Relaxed structures from a DFT study of Nb on Si's site at the Frank partial of vacancy type in Si (Fd-3m)

They can include metastable forms and reference structures, such as a clean host or a free molecule. Learned potentials proposed many of the starting structures, and made any amorphous part.

The defect in the dipole's cell (NbSi615, charge +1), relaxed in r2SCAN:
616
Lattice="21.269 -20.057 -2.2998 19.0102 20.057 1.6686 0 0 15.3992" pbc="T T T"
Si 34.019 -6.054 -0.574
Si 34.026 -3.658 -0.592
Si 36.26 -2.794 -0.604
Si 31.844 -7.062 -0.538
Si 29.593 -3.228 -0.531
Si 22.974 -13.388 -0.355
Si 23.006 -11.037 -0.361
Si 29.698 -10.604 -0.439
Si 25.236 -10.17 -0.388
Si 25.269 -7.812 -0.389
Si 20.725 -7.298 -0.355
Si 27.461 -6.819 -0.42
Si 20.723 -4.99 -0.354
Si 27.492 -4.449 -0.4
Si 22.923 -4.216 -0.361
Si 18.627 -1.134 -0.393
Si 18.412 -17.28 -0.323
Si 20.687 -16.526 -0.336
Si 20.716 -14.176 -0.333
Si 16.165 -13.322 -0.291
Si 16.182 -10.958 -0.287
Si 18.464 -10.341 -0.323
Si 18.485 -8.022 -0.334
Si 14.013 -6.872 -0.291
Si 14.037 -4.538 -0.33
Si 16.346 -4.163 -0.349
Si 22.772 -1.933 -0.315
Si 24.884 -1.117 -0.257
Si 11.748 -9.706 -0.188
Si 11.722 -7.317 -0.159
Si 24.913 1.152 -0.203
Si 7.345 -6.044 -0.078
Si 7.381 -3.628 -0.037
Si 9.653 -2.881 -0.043
Si 0.548 0.393 0.031
Si 27.198 1.363 -0.023
Si 2.799 -0.377 0.051
Si 7.305 0.44 0.139
Si 9.546 -0.346 0.251
Si 30.745 0.337 1.179
Si 32.904 -2.885 1.342
Si 13.196 -1.361 1.27
Si 32.969 -0.447 1.251
Si 39.683 -0.38 1.321
Si 37.435 0.392 1.306
Si 30.713 -6.357 1.405
Si 30.741 -3.941 1.382
Si 15.477 -1.138 1.419
Si 30.599 2.898 1.406
Si 32.864 3.654 1.387
Si 32.901 6.075 1.422
Si 26.35 -13.263 1.544
Si 26.377 -10.888 1.532
Si 28.561 -9.895 1.495
Si 28.598 -7.509 1.493
Si 24.109 -7.142 1.542
Si 26.299 -3.864 1.536
Si 15.475 1.127 1.5
Si 28.536 7.371 1.505
Si 28.508 9.758 1.528
Si 21.836 -17.288 1.589
Si 24.098 -16.492 1.578
Si 17.297 -14.126 1.627
Si 24.119 -14.13 1.569
Si 19.574 -13.425 1.599
Si 19.604 -11.086 1.597
Si 21.859 -10.319 1.57
Si 15.094 -10.091 1.646
Si 21.882 -7.986 1.566
Si 15.096 -7.746 1.63
Si 17.386 -7.24 1.594
Si 17.413 -4.943 1.58
Si 24.111 -4.814 1.555
Si 19.631 -4.226 1.573
Si 12.964 -3.647 1.594
Si 19.616 -1.92 1.551
Si 21.758 -1.15 1.602
Si 21.745 1.151 1.638
Si 17.592 1.945 1.558
Si 23.936 4.188 1.634
Si 26.234 4.579 1.614
Si 19.55 5.003 1.65
Si 26.25 6.915 1.597
Si 21.769 8.043 1.64
Si 21.783 10.363 1.645
Si 24.061 10.997 1.612
Si 24.078 13.357 1.626
Si 12.821 -10.639 1.719
Si 26.082 -1.569 1.679
Si 23.893 1.914 1.714
Si 17.356 4.219 1.666
Si 12.769 4.412 1.738
Si 19.535 7.31 1.665
Si 14.979 7.8 1.714
Si 15.008 10.161 1.721
Si 17.234 11.041 1.688
Si 17.263 13.393 1.691
Si 19.517 14.189 1.667
Si 19.545 16.539 1.678
Si 21.818 17.297 1.667
Si 8.403 -6.985 1.83
Si 10.65 -6.36 1.791
Si 10.658 -3.941 1.839
Si 12.79 6.791 1.756
Si 10.549 10.59 1.777
Si 3.959 -3.542 1.916
Si 6.234 -2.797 1.905
Si 10.686 3.142 1.936
Si 6.214 3.657 1.942
Si 6.223 6.051 1.916
Si 8.403 7.049 1.883
Si 6.181 -0.385 2.037
Si 27.704 0.133 1.996
Si 3.938 0.408 1.99
Si 3.976 2.8 1.953
Si 10.578 0.677 2.233
Si 29.692 -0.691 3.023
Si 12.636 -0.106 3.139
Si 36.266 -2.794 3.25
Si 36.302 -0.4 3.225
Si 34.071 0.399 3.191
Si 31.853 -7.075 3.324
Si 34.024 -6.059 3.281
Si 34.037 -3.664 3.267
Si 29.576 -3.161 3.274
Si 34.008 2.815 3.295
Si 36.277 3.567 3.279
Si 29.7 -10.609 3.412
Si 27.461 -6.807 3.424
Si 27.494 -4.429 3.437
Si 16.463 -1.9 3.371
Si 14.275 1.584 3.434
Si 29.603 3.984 3.359
Si 29.608 6.404 3.401
Si 31.851 7.028 3.361
Si 18.408 -17.281 3.532
Si 20.685 -16.527 3.518
Si 20.716 -14.177 3.521
Si 22.974 -13.389 3.498
Si 23.006 -11.037 3.491
Si 18.462 -10.343 3.527
Si 25.237 -10.167 3.462
Si 18.482 -8.024 3.517
Si 25.271 -7.808 3.46
Si 20.721 -7.301 3.495
Si 20.718 -4.994 3.496
Si 14.03 -4.541 3.522
Si 16.337 -4.168 3.504
Si 22.918 -4.218 3.486
Si 22.752 -1.937 3.535
Si 18.607 -1.137 3.469
Si 18.562 1.163 3.506
Si 27.298 3.695 3.544
Si 25.154 7.796 3.518
Si 25.155 10.138 3.522
Si 27.43 10.684 3.468
Si 16.162 -13.323 3.559
Si 16.18 -10.96 3.563
Si 14.009 -6.876 3.56
Si 24.858 -1.112 3.589
Si 20.704 1.937 3.55
Si 13.973 3.861 3.635
Si 20.64 4.242 3.57
Si 16.159 4.811 3.604
Si 22.851 4.969 3.554
Si 16.149 7.139 3.628
Si 22.871 7.267 3.559
Si 18.372 7.992 3.598
Si 18.386 10.326 3.606
Si 20.638 11.102 3.576
Si 13.892 13.258 3.648
Si 20.664 13.442 3.586
Si 16.118 14.133 3.621
Si 22.94 14.154 3.558
Si 16.137 16.496 3.62
Si 18.394 17.3 3.607
Si 11.745 -9.707 3.661
Si 11.719 -7.319 3.691
Si 24.843 1.154 3.683
Si 11.653 7.485 3.695
Si 11.688 9.875 3.696
Si 13.866 10.88 3.652
Si 7.345 -6.044 3.77
Si 7.382 -3.628 3.812
Si 9.655 -2.881 3.807
Si 27.115 1.401 3.841
Si 9.546 6.317 3.806
Si 2.796 -0.378 3.906
Si 0.543 0.392 3.89
Si 7.354 2.875 3.869
Si 9.538 3.888 3.855
Si 7.306 0.439 3.985
Si 9.547 -0.347 4.097
Si 30.706 0.359 4.992
Si 13.195 -1.359 5.123
Si 32.938 -0.436 5.082
Si 30.703 -6.33 5.242
Si 30.718 -3.897 5.205
Si 32.892 -2.874 5.184
Si 39.67 -0.381 5.18
Si 37.415 0.391 5.171
Si 30.592 2.908 5.247
Si 32.86 3.654 5.234
Si 28.561 -9.891 5.341
Si 28.6 -7.503 5.334
Si 15.475 -1.139 5.281
Si 32.898 6.075 5.27
Si 28.534 7.364 5.344
Si 21.839 -17.288 5.439
Si 24.1 -16.491 5.428
Si 24.121 -14.129 5.419
Si 26.351 -13.262 5.394
Si 19.599 -11.089 5.448
Si 26.379 -10.886 5.381
Si 21.855 -10.321 5.42
Si 21.878 -7.988 5.416
Si 17.383 -7.243 5.445
Si 24.105 -7.144 5.39
Si 17.41 -4.945 5.431
Si 24.107 -4.816 5.401
Si 19.629 -4.228 5.424
Si 26.294 -3.866 5.377
Si 12.964 -3.646 5.445
Si 19.615 -1.922 5.407
Si 15.473 1.126 5.376
Si 26.213 4.616 5.44
Si 26.239 6.942 5.435
Si 28.507 9.752 5.375
Si 17.285 -14.131 5.479
Si 19.567 -13.428 5.451
Si 15.09 -10.096 5.496
Si 15.093 -7.75 5.48
Si 26.047 -1.576 5.523
Si 21.758 -1.148 5.461
Si 21.685 1.152 5.497
Si 17.589 1.945 5.453
Si 17.351 4.22 5.52
Si 23.918 4.201 5.48
Si 19.544 5.004 5.5
Si 19.533 7.311 5.517
Si 21.767 8.045 5.489
Si 21.782 10.365 5.494
Si 17.234 11.04 5.538
Si 24.059 11.003 5.451
Si 17.262 13.393 5.542
Si 24.077 13.36 5.472
Si 19.517 14.188 5.518
Si 19.543 16.539 5.53
Si 21.817 17.296 5.519
Si 12.815 -10.643 5.569
Si 10.649 -6.362 5.641
Si 23.815 1.931 5.57
Si 12.77 4.412 5.588
Si 12.79 6.791 5.607
Si 14.98 7.799 5.563
Si 15.007 10.161 5.571
Si 10.553 10.581 5.635
Si 8.403 -6.986 5.679
Si 10.658 -3.942 5.69
Si 8.404 7.045 5.734
Si 3.961 -3.545 5.767
Si 6.234 -2.798 5.755
Si 27.659 0.126 5.799
Si 3.943 0.408 5.84
Si 3.977 2.8 5.802
Si 10.685 3.142 5.786
Si 6.215 3.657 5.791
Si 6.223 6.05 5.766
Si 6.185 -0.386 5.886
Si 10.569 0.677 6.081
Si 29.641 -0.678 6.836
Si 12.62 -0.111 6.99
Si 34.015 -6.052 7.131
Si 34.018 -3.656 7.116
Si 29.56 -3.148 7.116
Si 36.252 -2.794 7.102
Si 36.257 -0.4 7.087
Si 34 0.392 7.055
Si 33.986 2.81 7.147
Si 36.263 3.562 7.132
Si 31.837 -7.051 7.171
Si 16.474 -1.897 7.228
Si 29.583 3.978 7.204
Si 29.598 6.401 7.249
Si 31.841 7.023 7.208
Si 22.974 -13.388 7.347
Si 23.006 -11.036 7.34
Si 29.698 -10.604 7.26
Si 25.237 -10.167 7.311
Si 25.27 -7.808 7.307
Si 20.718 -7.303 7.346
Si 27.462 -6.813 7.267
Si 20.717 -4.996 7.347
Si 27.496 -4.437 7.272
Si 22.917 -4.219 7.334
Si 18.621 -1.133 7.331
Si 14.248 1.584 7.289
Si 27.427 10.683 7.314
Si 18.409 -17.282 7.378
Si 20.686 -16.527 7.366
Si 20.716 -14.177 7.369
Si 16.144 -13.334 7.413
Si 16.169 -10.97 7.414
Si 18.455 -10.349 7.378
Si 18.477 -8.029 7.367
Si 14.008 -6.878 7.411
Si 14.033 -4.542 7.373
Si 16.342 -4.166 7.358
Si 22.753 -1.939 7.396
Si 24.858 -1.107 7.449
Si 18.608 1.167 7.391
Si 27.266 3.74 7.358
Si 20.632 4.241 7.422
Si 22.836 4.971 7.403
Si 22.863 7.27 7.412
Si 25.137 7.822 7.352
Si 18.373 7.994 7.45
Si 25.148 10.156 7.367
Si 20.639 11.103 7.427
Si 20.666 13.442 7.436
Si 22.942 14.15 7.409
Si 11.741 -9.713 7.511
Si 11.718 -7.321 7.542
Si 24.759 1.163 7.529
Si 20.763 1.939 7.463
Si 13.972 3.864 7.488
Si 16.16 4.815 7.459
Si 16.149 7.143 7.48
Si 11.654 7.483 7.548
Si 18.387 10.327 7.457
Si 13.867 10.879 7.505
Si 13.892 13.256 7.504
Si 16.117 14.133 7.474
Si 16.136 16.497 7.475
Si 18.392 17.299 7.461
Si 7.345 -6.045 7.62
Si 27.022 1.459 7.569
Si 11.689 9.873 7.553
Si 7.381 -3.629 7.662
Si 9.653 -2.882 7.657
Si 0.55 0.392 7.736
Si 7.354 2.874 7.719
Si 9.538 3.887 7.705
Si 9.547 6.316 7.657
Si 2.801 -0.379 7.753
Si 7.305 0.439 7.837
Si 9.544 -0.347 7.948
Si 30.568 0.328 8.882
Si 32.871 -2.881 9.044
Si 13.189 -1.362 8.972
Si 32.856 -0.449 8.959
Si 39.675 -0.381 9.02
Si 37.421 0.39 9.006
Si 30.689 -6.314 9.099
Si 30.685 -3.872 9.07
Si 15.468 -1.137 9.127
Si 30.55 2.879 9.097
Si 32.835 3.642 9.087
Si 32.871 6.059 9.12
Si 26.352 -13.262 9.242
Si 26.378 -10.886 9.23
Si 28.56 -9.89 9.19
Si 28.593 -7.501 9.185
Si 24.11 -7.141 9.24
Si 24.115 -4.811 9.248
Si 26.31 -3.885 9.217
Si 15.457 1.127 9.222
Si 26.169 4.684 9.237
Si 28.514 7.365 9.185
Si 28.503 9.755 9.226
Si 21.839 -17.289 9.287
Si 24.1 -16.492 9.277
Si 17.289 -14.129 9.325
Si 24.121 -14.13 9.267
Si 19.569 -13.426 9.298
Si 19.601 -11.086 9.296
Si 21.857 -10.318 9.27
Si 15.068 -10.121 9.346
Si 21.883 -7.984 9.265
Si 15.081 -7.766 9.331
Si 17.377 -7.25 9.295
Si 17.415 -4.947 9.283
Si 19.639 -4.222 9.277
Si 12.962 -3.648 9.295
Si 19.638 -1.913 9.266
Si 26.117 -1.588 9.342
Si 21.786 -1.131 9.327
Si 17.57 1.948 9.298
Si 23.901 4.184 9.322
Si 26.216 6.995 9.272
Si 21.768 8.048 9.344
Si 21.782 10.367 9.346
Si 24.06 10.997 9.31
Si 24.078 13.356 9.326
Si 12.783 -10.681 9.419
Si 21.832 1.17 9.402
Si 17.355 4.224 9.373
Si 12.769 4.412 9.439
Si 19.552 5.006 9.359
Si 19.534 7.313 9.37
Si 14.98 7.801 9.415
Si 15.009 10.161 9.423
Si 17.235 11.04 9.389
Si 17.264 13.393 9.393
Si 19.519 14.188 9.368
Si 19.546 16.538 9.38
Si 21.82 17.295 9.369
Si 8.402 -6.985 9.529
Si 10.648 -6.362 9.491
Si 10.656 -3.943 9.54
Si 12.791 6.789 9.458
Si 10.546 10.596 9.483
Si 3.962 -3.545 9.617
Si 6.235 -2.798 9.605
Si 27.449 0.349 9.604
Si 24.015 1.914 9.559
Si 10.685 3.141 9.636
Si 6.216 3.658 9.641
Si 6.224 6.051 9.615
Si 8.404 7.049 9.583
Si 6.184 -0.386 9.736
Si 3.944 0.408 9.689
Si 3.978 2.8 9.652
Si 10.567 0.677 9.931
Si 29.534 -0.673 10.829
Si 12.617 -0.113 10.84
Si 36.254 -2.795 10.947
Si 36.274 -0.401 10.915
Si 34.026 0.398 10.872
Si 31.841 -7.059 11.011
Si 34.015 -6.053 10.979
Si 34.019 -3.655 10.967
Si 29.501 -3.157 11
Si 33.994 2.81 10.984
Si 36.269 3.564 10.977
Si 29.698 -10.604 11.11
Si 27.452 -6.824 11.122
Si 27.459 -4.453 11.144
Si 16.465 -1.899 11.071
Si 14.245 1.583 11.141
Si 29.536 3.893 11.076
Si 29.493 6.363 11.114
Si 31.779 6.961 11.061
Si 18.41 -17.282 11.226
Si 20.686 -16.527 11.214
Si 20.716 -14.178 11.217
Si 22.974 -13.391 11.195
Si 23.005 -11.04 11.189
Si 18.465 -10.334 11.225
Si 25.234 -10.173 11.16
Si 18.496 -8.009 11.215
Si 25.263 -7.817 11.159
Si 20.742 -7.27 11.193
Si 20.762 -4.952 11.194
Si 14.032 -4.544 11.22
Si 16.339 -4.168 11.204
Si 22.973 -4.149 11.186
Si 22.89 -1.843 11.233
Si 18.61 -1.135 11.172
Si 18.59 1.164 11.222
Si 27.043 3.719 11.162
Si 25.147 7.805 11.233
Si 25.15 10.144 11.23
Si 27.427 10.684 11.167
Si 16.151 -13.328 11.255
Si 16.177 -10.961 11.262
Si 14.007 -6.879 11.26
Si 25.023 -0.971 11.3
Si 25.506 1.311 11.341
Si 20.741 1.935 11.28
Si 13.971 3.864 11.338
Si 20.651 4.241 11.276
Si 16.159 4.816 11.309
Si 22.863 4.972 11.262
Si 16.149 7.143 11.331
Si 22.867 7.27 11.265
Si 18.372 7.995 11.301
Si 18.388 10.328 11.308
Si 20.639 11.104 11.279
Si 20.666 13.442 11.287
Si 16.116 14.134 11.321
Si 22.942 14.15 11.261
Si 16.134 16.497 11.321
Si 18.392 17.299 11.308
Si 11.741 -9.714 11.361
Si 11.717 -7.323 11.39
Si 11.653 7.486 11.395
Si 11.687 9.876 11.396
Si 13.865 10.882 11.353
Si 13.889 13.26 11.35
Si 7.345 -6.045 11.471
Si 7.381 -3.629 11.512
Si 9.653 -2.882 11.507
Si 9.546 6.318 11.506
Si 2.801 -0.379 11.602
Si 0.549 0.392 11.582
Nb 28.278 1.547 11.599
Si 7.354 2.874 11.569
Si 9.537 3.888 11.555
Si 7.304 0.439 11.686
Si 9.543 -0.347 11.798
Si 13.187 -1.364 12.821
Si 32.936 -0.416 12.791
Si 30.659 0.276 12.796
Si 37.422 0.391 12.849
Si 30.7 -6.33 12.936
Si 30.704 -3.896 12.908
Si 32.879 -2.862 12.888
Si 39.675 -0.38 12.865
Si 32.855 3.637 12.927
Si 28.56 -9.89 13.041
Si 28.595 -7.501 13.038
Si 15.466 -1.139 12.974
Si 30.566 2.921 12.993
Si 32.876 6.062 12.969
Si 21.839 -17.288 13.136
Si 24.1 -16.491 13.126
Si 24.121 -14.129 13.117
Si 19.569 -13.426 13.145
Si 26.351 -13.262 13.093
Si 19.601 -11.087 13.145
Si 26.378 -10.886 13.08
Si 21.855 -10.321 13.117
Si 21.879 -7.989 13.115
Si 17.392 -7.235 13.142
Si 24.104 -7.151 13.091
Si 17.425 -4.936 13.127
Si 24.109 -4.826 13.108
Si 19.648 -4.216 13.118
Si 26.289 -3.892 13.098
Si 12.962 -3.65 13.144
Si 19.651 -1.91 13.091
Si 21.803 -1.139 13.141
Si 15.459 1.126 13.069
Si 21.882 1.16 13.147
Si 17.572 1.947 13.138
Si 28.515 7.369 13.07
Si 28.501 9.758 13.077
Si 17.289 -14.128 13.173
Si 15.096 -10.089 13.195
Si 15.1 -7.743 13.178
Si 26.118 -1.604 13.248
Si 24.084 1.896 13.164
Si 17.358 4.223 13.22
Si 23.926 4.176 13.186
Si 26.209 4.615 13.185
Si 19.555 5.006 13.204
Si 26.23 6.944 13.158
Si 19.535 7.313 13.219
Si 21.77 8.047 13.196
Si 21.783 10.365 13.198
Si 17.234 11.041 13.238
Si 24.061 10.996 13.166
Si 17.263 13.394 13.241
Si 24.079 13.356 13.178
Si 19.517 14.189 13.217
Si 19.545 16.539 13.228
Si 21.819 17.296 13.217
Si 12.822 -10.638 13.269
Si 10.648 -6.364 13.341
Si 12.767 4.414 13.288
Si 12.789 6.792 13.306
Si 14.978 7.802 13.263
Si 15.008 10.162 13.27
Si 10.548 10.591 13.327
Si 8.401 -6.986 13.38
Si 10.657 -3.944 13.389
Si 8.403 7.049 13.432
Si 3.961 -3.544 13.466
Si 6.234 -2.798 13.455
Si 3.944 0.408 13.538
Si 3.978 2.801 13.501
Si 10.684 3.142 13.486
Si 6.215 3.658 13.491
Si 6.223 6.051 13.465
Si 6.185 -0.386 13.586
Si 27.827 -0.017 13.559
Si 10.566 0.677 13.78
Si 29.736 -0.802 14.692
Si 12.617 -0.114 14.688
Si 34.062 0.396 14.74
Si 36.298 -0.401 14.77
Si 33.999 2.808 14.846
Si 36.271 3.565 14.825
Si 16.479 -1.895 14.913
Si 29.596 4.002 14.939
Si 31.851 7.028 14.914
Si 18.637 1.167 15.037
Si 14.243 1.583 14.985
Si 29.606 6.418 14.963
Si 27.428 10.684 15.02
Si 20.802 1.935 15.068
Si 27.297 3.673 15.09
Si 20.649 4.237 15.121
Si 22.856 4.96 15.113
Si 22.873 7.261 15.112
Si 25.151 7.795 15.091
Si 18.371 7.996 15.149
Si 25.154 10.137 15.081
Si 20.638 11.104 15.128
Si 20.666 13.443 15.136
Si 22.941 14.152 15.111
Si 13.972 3.864 15.185
Si 16.159 4.816 15.155
Si 16.148 7.143 15.178
Si 11.653 7.485 15.245
Si 11.687 9.876 15.244
Si 18.387 10.328 15.157
Si 13.865 10.88 15.202
Si 13.89 13.257 15.198
Si 16.116 14.133 15.17
Si 16.135 16.497 15.168
Si 18.393 17.299 15.156
Si 7.353 2.875 15.419
Si 9.537 3.888 15.405
Si 9.545 6.318 15.356
